Relaxed structures from a DFT study of an interstitial O2 molecule in amorphous In2O3

They can include metastable forms and reference structures, such as a clean host or a free molecule. Learned potentials proposed many of the starting structures, and made any amorphous part.

A periodic cell (72 In and 110 O atoms, charge -2), relaxed in HSE06:
182
Lattice="13.4364 0 0 0 13.4364 0 0 0 13.4364" pbc="T T T"
O 2.875 12.079 0.011
O 1.973 3.806 0.269
O 0.065 9.248 0.316
O 12.277 1.634 0.433
O 11.107 4.047 0.358
In 7.319 9.687 0.388
O 8.417 2.17 0.511
O 6.358 7.733 0.589
In 6.86 3.59 0.707
O 11.023 6.941 0.656
In 13.337 3.527 0.814
In 2.155 9.203 0.76
O 1.789 7.123 0.887
O 7.954 5.386 1.137
O 9.368 13.037 1.084
O 10.676 10.408 1.215
In 13.131 7.227 1.336
O 5.577 10.704 1.3
O 6.729 0.439 1.764
In 3.722 3.909 1.788
In 10.081 8.521 1.793
In 12.759 10.689 1.774
In 10.492 5.329 1.856
In 2.507 12.593 2.012
O 0.97 0.496 2.144
O 4.543 5.813 2.071
O 8.111 10.345 2.195
O 1.43 10.69 2.189
In 8.68 1.188 2.437
O 5.777 3.253 2.362
In 6.535 6.481 2.352
O 3.29 8.723 2.482
In 12.408 0.843 2.611
O 3.342 1.972 2.558
O 12.065 8.685 2.649
In 6.663 12.035 2.709
O 13.338 2.95 2.795
In 9.889 11.621 2.844
O 12.433 5.84 2.853
O 11.901 12.25 2.921
O 10.592 1.774 3.049
O 2.047 4.772 2.953
In 2.848 6.681 3.001
O 8.734 7.506 2.993
O 4.473 12.767 2.988
In 4.96 9.65 3.087
In 5.254 1.421 3.254
O 9.677 4.644 3.497
O 1.047 7.789 3.522
In 1.625 1.848 3.655
O 8.476 12.865 3.713
O 5.973 7.995 3.783
O 7.821 2.163 4.108
In 0.257 4.627 4.104
In 7.862 9.18 4.145
In 1.797 9.649 4.086
O 9.806 9.977 4.187
O 2.244 12.532 4.246
O 6.928 5.581 4.27
O 6.37 10.722 4.272
In 12.544 7.584 4.417
In 10.284 3.075 4.688
O 13.421 1.072 4.793
In 8.981 6.184 4.801
O 3.762 10.219 4.76
O 1.25 11.637 4.78
O 5.921 0.222 5.065
O 4.827 2.734 5.058
O 3.508 6.229 5.132
In 4.305 12.214 5.1
In 6.809 3.689 5.156
O 1.653 3.251 5.337
In 7.987 0.508 5.444
O 10.872 6.814 5.431
O 12.081 3.809 5.647
O 0.132 6.109 5.648
In 5.699 6.78 5.603
O 12.85 9.351 5.651
O 7.906 7.84 5.815
In 10.989 10.159 5.818
O 11.198 12.197 5.794
In 13.187 12.72 5.79
O 8.847 4.286 5.958
O 9.771 1.573 6.112
In 3.542 4.16 6.085
O 2.041 8.832 6.065
In 0.001 2.438 6.513
In 1.861 6.79 6.536
O 3.487 0.029 6.607
O 5.614 4.883 6.58
In 5.117 1.303 6.767
In 3.953 9.489 6.801
O 6.958 2.369 7.04
In 11.692 5.664 7.042
O 5.089 11.238 7.031
O 8.362 12.713 7.025
O 4.974 7.8 7.279
In 10.444 13.371 7.343
O 12.496 0.761 7.392
In 0.71 9.719 7.481
O 9.839 9.967 7.476
In 9.013 2.945 7.591
O 0.215 11.716 7.553
O 2.609 5.245 7.707
In 8.745 8.263 7.75
O 4.113 2.795 7.857
In 6.893 11.66 8.019
O 10.38 6.935 8.181
O 2.728 10.411 8.303
O 0.87 2.813 8.372
In 5.93 3.942 8.425
O 10.68 4.098 8.398
In 3.587 12.335 8.388
O 13.121 5.881 8.528
O 7.669 6.671 8.485
O 1.734 7.847 8.463
O 5.495 13.356 8.695
O 12.608 9.239 8.813
O 6.947 9.584 8.78
O 9.805 1.417 8.906
O 7.998 4.016 9.144
In 13.313 13.103 9.08
O 2.023 0.099 9.202
In 2.699 2.078 9.199
In 6.032 7.6 9.223
O 10.978 12.309 9.164
In 10.887 10.237 9.29
In 9.31 5.678 9.367
In 3.134 6.421 9.378
In 0.716 4.451 9.631
O 5.024 5.481 9.575
In 11.376 2.684 9.834
In 0.019 7.574 9.797
O 7.936 12.014 9.807
O 9.313 9.021 10.099
O 4.193 8.109 10.154
O 5.869 2.796 10.3
In 2.863 9.669 10.322
In 9.423 13.356 10.301
O 12.589 1.127 10.38
In 5.732 0.631 10.643
O 2.58 3.624 10.632
O 1.494 6.146 10.703
In 7.681 10.188 10.727
O 3.738 11.536 10.665
O 12.575 4.021 10.925
O 3.723 1.105 10.983
In 7.919 3.03 10.979
O 1.047 9.116 10.986
O 0.42 12.131 10.974
O 6.683 7.264 11.242
O 7.787 0.963 11.334
O 9.943 3.053 11.357
O 9.599 6.094 11.446
O 12.102 7.28 11.36
In 2.36 12.923 11.449
In 4.994 4.471 11.454
O 11.191 10.255 11.528
In 10.354 8.241 11.736
O 6.117 9.846 12.044
In 13.223 10.382 11.97
O 10.524 0.169 12.065
In 11.587 5.39 12.143
O 7.018 4.462 12.223
In 12.878 0.308 12.29
O 3.934 6.059 12.29
In 4.991 7.882 12.322
In 2.853 2.431 12.405
O 5.782 12.952 12.411
O 1.388 1.015 12.468
O 8.371 11.301 12.579
In 1.915 5.766 12.746
In 7.869 6.483 12.749
O 3.506 9.352 12.66
In 4.665 11.235 12.788
In 10.402 11.707 13.055
In 10.359 2.134 13.17
O 4.647 3.271 13.205
O 8.931 8.382 13.249
In 7.63 13.335 13.241
O 13.332 5.466 13.392
O 12.558 11.94 13.379

A periodic cell (72 In and 108 O atoms), relaxed in r2SCAN:
180
Lattice="13.4364 0 0 0 13.4364 0 0 0 13.4364" pbc="T T T"
O 12.627 11.997 0.046
O 1.977 3.755 0.204
O 11.12 4.065 0.284
O 12.36 1.674 0.377
O 8.409 2.139 0.408
In 7.311 9.697 0.358
O 2.682 11.357 0.398
O 6.389 7.684 0.475
In 2.28 9.164 0.531
O 0.199 9.392 0.55
In 6.87 3.585 0.629
O 11.071 7.051 0.594
In 13.331 3.639 0.847
O 1.857 7.101 0.818
O 8.052 5.374 1.065
O 9.352 13.052 1.084
In 13.175 7.242 1.342
O 10.7 10.502 1.288
O 5.55 10.713 1.28
O 6.632 0.447 1.744
In 3.753 3.924 1.713
In 10.37 5.39 1.709
In 10.066 8.577 1.78
In 12.752 10.731 1.938
O 4.521 5.865 1.97
In 2.412 12.494 2.083
O 8.075 10.368 2.199
O 1 0.464 2.289
O 5.815 3.291 2.337
In 6.558 6.515 2.264
In 8.65 1.229 2.37
O 3.336 1.967 2.414
In 12.4 0.943 2.475
O 3.054 8.893 2.482
O 12.027 8.729 2.67
In 6.694 12.032 2.65
O 13.316 2.932 2.792
O 12.38 5.825 2.781
O 10.583 1.832 2.929
O 1.997 4.709 2.868
O 8.671 7.532 2.922
In 9.869 11.686 2.88
In 2.817 6.64 2.966
In 4.812 9.71 3.046
O 11.913 12.367 3.063
O 4.217 12.687 3.117
In 5.198 1.418 3.187
O 9.696 4.742 3.448
O 0.956 7.655 3.425
O 0.969 11.228 3.383
In 1.673 2.005 3.623
O 5.897 8.065 3.672
O 8.438 12.913 3.69
O 7.934 2.252 4.056
In 0.195 4.661 4.095
In 7.794 9.193 4.1
O 6.895 5.63 4.176
In 1.694 9.435 4.187
O 9.757 9.996 4.167
O 6.243 10.788 4.251
In 12.447 7.583 4.374
In 10.241 3.12 4.593
In 8.944 6.226 4.763
O 3.598 10.209 4.843
O 5.981 0.261 4.93
O 0.178 0.964 4.855
O 4.776 2.748 4.951
In 6.786 3.719 5.038
In 13.177 12.385 5.032
O 3.491 6.239 5.062
In 4.626 12.044 5.144
O 1.628 3.335 5.324
In 8.009 0.593 5.439
In 5.623 6.786 5.49
O 10.793 6.959 5.469
O 12.894 9.546 5.482
O 12.09 3.799 5.556
O 0.038 6.156 5.613
O 11.212 12.227 5.723
O 7.881 7.889 5.764
In 10.937 10.183 5.802
O 8.828 4.337 5.904
O 9.813 1.604 6.048
In 3.519 4.244 6.054
O 1.907 8.708 6.178
O 3.534 13.376 6.371
In 13.423 2.362 6.463
O 5.61 4.878 6.497
In 5.089 1.333 6.619
O 6.98 2.338 6.911
In 1.564 6.744 6.893
In 3.865 9.386 6.858
In 11.682 5.678 6.996
O 8.401 12.687 6.952
O 5.135 11.108 7.061
O 0.326 11.979 7.074
O 5.008 7.764 7.217
In 10.481 13.402 7.28
In 0.661 9.964 7.387
In 9.055 2.973 7.521
O 9.915 9.986 7.52
O 12.247 1.151 7.697
In 8.84 8.246 7.689
O 4.138 2.806 7.764
O 2.635 5.246 7.825
In 6.985 11.594 7.993
O 10.514 6.978 8.234
In 3.618 12.35 8.216
O 0.956 2.846 8.284
In 6.006 3.914 8.329
O 10.744 4.124 8.303
O 13.333 6.098 8.313
O 7.783 6.588 8.327
O 2.65 10.493 8.251
O 5.507 13.317 8.601
O 1.964 7.952 8.724
O 7.101 9.51 8.684
O 12.763 9.396 8.842
O 9.726 1.404 8.881
In 13.283 13.148 8.9
O 2.024 0.101 9.023
In 2.746 2.125 9.141
O 8.047 4.001 9.09
In 6.149 7.534 9.066
O 11.096 12.329 9.112
In 9.386 5.663 9.343
In 10.945 10.252 9.358
In 0.798 4.526 9.465
O 5.177 5.455 9.519
In 11.507 2.559 9.621
In 3.277 6.386 9.554
O 8.011 11.923 9.792
In 0.12 7.678 9.854
O 4.384 8.156 10.047
O 9.439 8.98 10.131
O 5.926 2.715 10.203
In 2.855 9.563 10.233
In 9.451 13.325 10.274
O 12.838 1.169 10.405
In 5.745 0.57 10.571
O 2.722 3.63 10.652
O 12.608 4.058 10.669
O 1.477 6.119 10.688
In 7.736 10.053 10.697
O 3.703 11.47 10.696
O 0.372 12.091 10.84
O 3.714 1.084 10.851
In 7.99 2.978 10.911
O 6.923 7.406 11.096
In 2.303 12.914 11.109
O 10.043 3.013 11.234
O 1.111 9.101 11.218
O 7.789 0.896 11.301
In 4.982 4.324 11.349
O 12.172 7.268 11.323
O 9.674 6.068 11.43
O 11.265 10.263 11.614
In 10.445 8.218 11.821
O 10.611 0.161 12.022
In 11.658 5.322 12.003
O 3.957 6.052 12.016
O 6.153 9.884 12.015
O 7.032 4.453 12.133
In 5.135 7.845 12.139
In 13.294 10.455 12.091
In 12.963 0.298 12.274
In 2.875 2.315 12.412
O 5.661 12.963 12.42
O 3.627 9.228 12.462
O 1.603 0.694 12.634
O 8.385 11.322 12.582
In 1.964 5.714 12.691
In 7.925 6.463 12.661
In 4.594 11.181 12.748
In 10.398 2.137 13.085
In 10.421 11.736 13.068
O 4.677 3.22 13.172
In 7.581 13.306 13.197
O 13.352 5.499 13.33
O 8.945 8.422 13.261
